Relaxed structures from a DFT study of Nb on Ru's site at the coherent twin boundary on (111) in Ru (Fm-3m)

They can include metastable forms and reference structures, such as a clean host or a free molecule. Learned potentials proposed many of the starting structures, and made any amorphous part.

A guest at one site (NbRu191), relaxed in r2SCAN:
192
Lattice="8.0305 -4.6364 0 0 9.2729 0 0 0 34.8831" pbc="T T T"
Ru 4.015 -2.318 0.041
Ru 6.674 -2.286 0.041
Nb 0 0 0.041
Ru 2.714 0 0.041
Ru 5.354 0 0.041
Ru 4.015 2.318 0.041
Ru 6.674 2.286 0.041
Ru 1.357 2.35 0.041
Ru 0 4.636 0.041
Ru 2.677 4.636 0.041
Ru 5.317 4.636 0.041
Ru 1.357 6.922 0.041
Ru 5.367 -3.098 2.226
Ru 4.011 -0.778 2.239
Ru 6.699 -0.774 2.239
Ru 2.664 1.538 2.226
Ru 5.351 1.552 2.239
Ru 1.331 3.863 2.239
Ru 4.02 3.858 2.239
Ru 0 6.197 2.226
Ru 2.68 6.188 2.239
Ru 1.359 -0.785 2.273
Ru 0 1.57 2.273
Ru 6.671 3.852 2.273
Ru 6.696 -3.866 4.41
Ru 2.686 -1.551 4.411
Ru 5.355 -1.543 4.408
Ru 1.335 0.771 4.41
Ru 4.017 0.771 4.408
Ru 6.689 0.772 4.408
Ru 0 3.102 4.411
Ru 2.676 3.093 4.408
Ru 5.344 3.086 4.411
Ru 1.341 5.409 4.408
Ru 4.014 5.407 4.408
Ru 0 7.732 4.41
Ru 4.014 -2.318 6.627
Ru 6.691 -2.317 6.637
Ru 0 0 6.634
Ru 2.678 0.001 6.637
Ru 5.354 0 6.625
Ru 1.34 2.319 6.637
Ru 4.016 2.319 6.627
Ru 6.692 2.316 6.637
Ru 0 4.635 6.627
Ru 2.677 4.636 6.625
Ru 5.352 4.637 6.637
Ru 1.339 6.953 6.637
Ru 5.354 -3.091 8.771
Ru 1.339 -0.773 8.77
Ru 4.016 -0.773 8.767
Ru 6.692 -0.772 8.767
Ru 0 1.546 8.77
Ru 2.677 1.545 8.771
Ru 5.353 1.545 8.767
Ru 1.339 3.864 8.767
Ru 4.015 3.864 8.767
Ru 6.692 3.864 8.77
Ru 0 6.182 8.771
Ru 2.677 6.181 8.767
Ru 4.014 -2.318 10.904
Ru 6.692 -2.318 10.905
Ru 0 0 10.906
Ru 2.677 0 10.905
Ru 5.354 0 10.903
Ru 1.338 2.318 10.905
Ru 4.016 2.319 10.904
Ru 6.692 2.318 10.905
Ru 0 4.635 10.904
Ru 2.677 4.636 10.903
Ru 5.354 4.636 10.905
Ru 1.339 6.955 10.905
Ru 6.692 -3.864 13.128
Ru 2.677 -1.545 13.129
Ru 5.353 -1.545 13.129
Ru 1.338 0.773 13.128
Ru 4.016 0.773 13.129
Ru 6.692 0.772 13.129
Ru 0 3.091 13.129
Ru 2.677 3.091 13.129
Ru 5.354 3.091 13.129
Ru 1.338 5.409 13.129
Ru 4.015 5.41 13.129
Ru 0 7.727 13.128
Ru 5.353 -3.091 15.293
Ru 1.338 -0.773 15.293
Ru 4.015 -0.773 15.293
Ru 6.692 -0.773 15.293
Ru 0 1.546 15.293
Ru 2.677 1.546 15.293
Ru 5.354 1.545 15.293
Ru 1.338 3.864 15.293
Ru 4.015 3.864 15.293
Ru 6.692 3.864 15.293
Ru 0 6.182 15.293
Ru 2.677 6.182 15.293
Ru 4.015 -2.318 17.482
Ru 6.692 -2.318 17.482
Ru 0 0 17.482
Ru 2.677 0 17.482
Ru 5.354 0 17.482
Ru 1.338 2.318 17.482
Ru 4.015 2.318 17.482
Ru 6.692 2.318 17.482
Ru 0 4.636 17.482
Ru 2.677 4.636 17.482
Ru 5.354 4.636 17.482
Ru 1.338 6.955 17.482
Ru 6.692 -3.864 19.671
Ru 2.677 -1.546 19.672
Ru 5.354 -1.545 19.672
Ru 1.338 0.773 19.671
Ru 4.015 0.773 19.672
Ru 6.692 0.773 19.672
Ru 0 3.091 19.672
Ru 2.677 3.091 19.672
Ru 5.353 3.091 19.672
Ru 1.338 5.409 19.672
Ru 4.015 5.409 19.672
Ru 0 7.727 19.671
Ru 5.354 -3.091 21.835
Ru 1.338 -0.773 21.836
Ru 4.016 -0.773 21.836
Ru 6.692 -0.772 21.836
Ru 0 1.545 21.836
Ru 2.677 1.545 21.835
Ru 5.353 1.545 21.836
Ru 1.338 3.864 21.836
Ru 4.015 3.863 21.836
Ru 6.692 3.864 21.836
Ru 0 6.182 21.835
Ru 2.677 6.182 21.836
Ru 4.016 -2.319 24.061
Ru 6.692 -2.318 24.06
Ru 0 0 24.058
Ru 2.677 0 24.06
Ru 5.354 0 24.062
Ru 1.339 2.318 24.06
Ru 4.014 2.318 24.061
Ru 6.692 2.318 24.06
Ru 0 4.638 24.061
Ru 2.677 4.636 24.062
Ru 5.354 4.637 24.06
Ru 1.338 6.954 24.06
Ru 6.692 -3.864 26.195
Ru 2.677 -1.545 26.194
Ru 5.353 -1.545 26.197
Ru 1.339 0.773 26.195
Ru 4.016 0.773 26.197
Ru 6.692 0.772 26.197
Ru 0 3.091 26.194
Ru 2.677 3.092 26.197
Ru 5.354 3.091 26.194
Ru 1.339 5.408 26.197
Ru 4.015 5.409 26.197
Ru 0 7.727 26.195
Ru 4.016 -2.319 28.337
Ru 6.692 -2.316 28.328
Ru 0 0 28.33
Ru 2.678 -0.001 28.328
Ru 5.354 0 28.34
Ru 1.339 2.32 28.328
Ru 4.014 2.318 28.337
Ru 6.691 2.317 28.328
Ru 0 4.638 28.337
Ru 2.677 4.636 28.34
Ru 5.352 4.636 28.328
Ru 1.34 6.954 28.328
Ru 5.344 -3.086 30.554
Ru 1.335 -0.771 30.555
Ru 4.017 -0.771 30.557
Ru 6.689 -0.772 30.557
Ru 0 1.541 30.555
Ru 5.355 1.543 30.557
Ru 2.686 1.551 30.554
Ru 1.341 3.864 30.557
Ru 4.014 3.866 30.557
Ru 6.696 3.866 30.555
Ru 0 6.171 30.554
Ru 2.676 6.179 30.557
Ru 6.671 -3.852 32.692
Ru 5.351 -1.552 32.726
Ru 2.664 -1.538 32.739
Ru 1.359 0.785 32.692
Ru 4.011 0.778 32.726
Ru 6.699 0.774 32.726
Ru 0 3.076 32.739
Ru 2.68 3.084 32.726
Ru 5.367 3.098 32.739
Ru 1.331 5.41 32.726
Ru 4.02 5.415 32.726
Ru 0 7.703 32.692
